Relaxed surfaces of AgAlHg2Te4 (I-42m)

Miller indices refer to the conventional cell with roughly a = 6.4 Å, c = 12.6 Å. A slab's termination, or an adsorbate's site, needn't be the most stable one. Unless it was free, the lattice is the bulk crystal's, which may come from another functional.

A (001) slab (2 Ag, 2 Al, 4 Hg and 8 Te atoms), relaxed in r2SCAN+rVV10:
16
Lattice="6.4338 0 0 0 6.4338 0 0 0 26.9289" pbc="T T F"
Hg 0 3.217 8.629
Te 4.44 1.492 8.765
Te 1.993 4.941 8.765
Ag 0 0 10.173
Al 3.217 3.217 10.38
Te 1.565 1.727 11.8
Te 4.869 4.706 11.8
Hg 3.217 0 13.247
Hg 0 3.217 13.682
Te 4.781 1.49 15.129
Te 1.652 4.944 15.129
Al 0 0 16.549
Ag 3.217 3.217 16.756
Te 1.224 1.725 18.164
Te 5.21 4.709 18.164
Hg 3.217 0 18.3

A (001) slab (2 Ag, 2 Al, 4 Hg and 8 Te atoms), relaxed in r2SCAN+rVV10 with the first 8 atoms held:
16
Lattice="6.4338 0 0 0 6.4338 0 0 0 25.4676" pbc="T T F"
Hg 3.217 0 10.332
Hg 0 3.217 10.332
Te 4.889 1.545 12.003
Te 1.545 4.889 12.003
Al 0 0 13.464
Ag 3.217 3.217 13.464
Te 1.545 1.545 14.926
Te 4.889 4.889 14.926
Al 3.217 3.217 6.581
Ag 0 0 8.233
Te 1.83 1.83 8.631
Te 4.604 4.604 8.631
Hg 3.217 0 16.631
Hg 0 3.217 16.631
Te 4.203 2.231 18.218
Te 2.231 4.203 18.218

A (101) slab (6 Ag, 6 Al, 12 Hg and 24 Te atoms), relaxed in r2SCAN+rVV10:
48
Lattice="6.4338 0 0 0 14.0843 0 0 0 31.5699" pbc="T T F"
Te 1.228 5.095 7.791
Te 4.488 11.784 7.861
Ag 6.422 13.449 8.488
Hg 3.172 4.014 9.177
Te 4.783 7.492 9.202
Te 2.066 0.765 9.303
Hg 6.059 9.959 9.28
Al 0.054 5.658 10.022
Al 3.239 12.61 10
Te 5.142 3.512 10.895
Te 1.744 10.609 10.899
Hg 0.162 0.895 11.329
Hg 3.343 8.278 11.454
Te 1.564 6.2 12.111
Te 4.736 13.101 12.141
Ag 3.236 4.089 12.842
Ag 0.03 11.102 13.043
Te 1.475 2.071 13.643
Te 4.775 9.04 13.779
Hg 3.214 0.013 14.348
Hg 6.426 6.811 14.364
Te 4.843 4.607 15.079
Te 1.749 11.74 15.11
Al 0.003 2.63 15.767
Al 3.22 9.68 15.803
Te 4.966 0.569 16.46
Te 1.626 7.702 16.491
Hg 3.209 5.499 17.205
Hg 6.431 12.296 17.222
Te 1.558 3.269 17.791
Te 4.692 10.239 17.927
Ag 3.247 1.207 18.526
Ag 0.019 8.22 18.728
Te 1.519 13.292 19.429
Te 4.781 6.109 19.459
Hg 0.126 4.031 20.116
Hg 3.378 11.414 20.241
Te 4.961 1.7 20.671
Te 1.925 8.797 20.674
Al 3.271 6.652 21.548
Al 0.023 13.784 21.57
Hg 2.842 2.351 22.29
Te 5.283 11.544 22.267
Te 1.566 4.818 22.368
Hg 6.389 8.296 22.393
Ag 3.206 12.945 23.082
Te 1.271 0.526 23.709
Te 4.445 7.214 23.779

A (110) slab (3 Ag, 3 Al, 6 Hg and 12 Te atoms), relaxed in r2SCAN+rVV10 with the first 8 atoms held:
24
Lattice="7.7421 0 0 -2.3955 7.3622 0 0 0 25.8632" pbc="T T F"
Te 3.856 2.822 11.749
Hg 3.871 0 11.839
Hg -1.198 3.681 11.839
Te -1.213 6.504 11.929
Al 0 0 14.114
Te 0.102 2.627 14.114
Ag 2.673 3.681 14.114
Te 2.88 6.453 14.114
Te -1.313 6.576 6.805
Te 3.803 2.861 7.363
Hg 3.374 0.105 7.931
Hg 6.291 4.121 7.931
Ag -2.17 7.198 9.367
Te 0.221 2.685 9.601
Al 2.667 3.686 9.551
Te 2.861 6.321 9.601
Te -1.163 6.467 16.241
Te 3.915 2.779 16.439
Hg -1.089 3.624 16.499
Hg 1.564 7.277 16.499
Ag 7.323 0.304 18.061
Al 2.297 3.954 18.06
Te 0.134 2.876 18.91
Te 2.654 6.345 18.91

A (102) slab (5 Ag, 5 Al, 10 Hg and 20 Te atoms), relaxed in r2SCAN+rVV10:
40
Lattice="6.4338 0 0 0 17.9596 0 0 0 23.6154" pbc="T T F"
Te 4.746 2.264 6.863
Te 4.912 6.861 7.03
Te 4.929 11.014 7.243
Te 4.578 15.624 7.226
Ag 5.922 17.957 7.797
Hg 6.07 4.423 7.866
Hg 6.079 13.48 8.019
Al 6.074 8.856 8.064
Hg 3.569 2.157 9.345
Te 1.788 17.833 9.328
Ag 3.507 6.609 9.411
Al 3.287 15.684 9.475
Te 1.662 8.784 9.634
Hg 3.279 11.118 9.562
Te 1.732 4.431 9.677
Te 1.793 13.502 9.722
Hg 0.113 17.923 11.539
Te 4.813 15.654 11.645
Te 4.982 2.293 11.819
Al 0.204 4.37 11.808
Te 4.982 6.447 11.796
Ag 6.345 13.35 11.808
Te 4.813 11.046 11.97
Hg 0.113 8.777 12.077
Te 1.732 4.309 13.939
Te 1.793 13.198 13.893
Te 1.662 17.916 13.982
Al 3.287 11.016 14.141
Hg 3.279 15.582 14.054
Ag 3.507 2.132 14.204
Hg 3.569 6.583 14.27
Te 1.788 8.867 14.287
Hg 6.079 13.22 15.596
Al 6.074 17.844 15.552
Hg 6.07 4.317 15.75
Ag 5.922 8.743 15.819
Te 4.578 11.076 16.389
Te 4.929 15.686 16.372
Te 4.912 1.88 16.586
Te 4.746 6.476 16.753
